Relaxed crystal structures

Co3SiH (I4/mcm), relaxed in r2SCAN:
{"group": "I4/mcm", "cell": {"a": 4.853, "c": 7.396}, "sites": [["Co", "4a", 0, 0, 0.25], ["Co", "8h", 0.196, 0.696, 0], ["Si", "4b", 0, 0.5, 0.25], ["H", "4c", 0, 0, 0]]}

Co2FeSi (Fm-3m), relaxed in PBE:
{"group": "Fm-3m", "cell": {"a": 5.625}, "sites": [["Co", "8c", 0.25, 0.25, 0.25], ["Fe", "4b", 0.5, 0.5, 0.5], ["Si", "4a", 0, 0, 0]]}

Fe3Co3Si2 (P-4m2), relaxed in r2SCAN:
{"group": "P-4m2", "cell": {"a": 3.945, "c": 5.576}, "sites": [["Fe", "1a", 0, 0, 0], ["Co", "1b", 0.5, 0.5, 0], ["Co", "1c", 0.5, 0.5, 0.5], ["Co", "1d", 0, 0, 0.5], ["Fe", "2g", 0, 0.5, 0.2478], ["Si", "2g", 0, 0.5, 0.7507]]}

Fe2Co3NiSi2 (P-4m2), relaxed in r2SCAN:
{"group": "P-4m2", "cell": {"a": 3.922, "c": 5.725}, "sites": [["Ni", "1a", 0, 0, 0], ["Co", "1b", 0.5, 0.5, 0], ["Co", "1c", 0.5, 0.5, 0.5], ["Co", "1d", 0, 0, 0.5], ["Fe", "2g", 0, 0.5, 0.2537], ["Si", "2g", 0, 0.5, 0.7498]]}
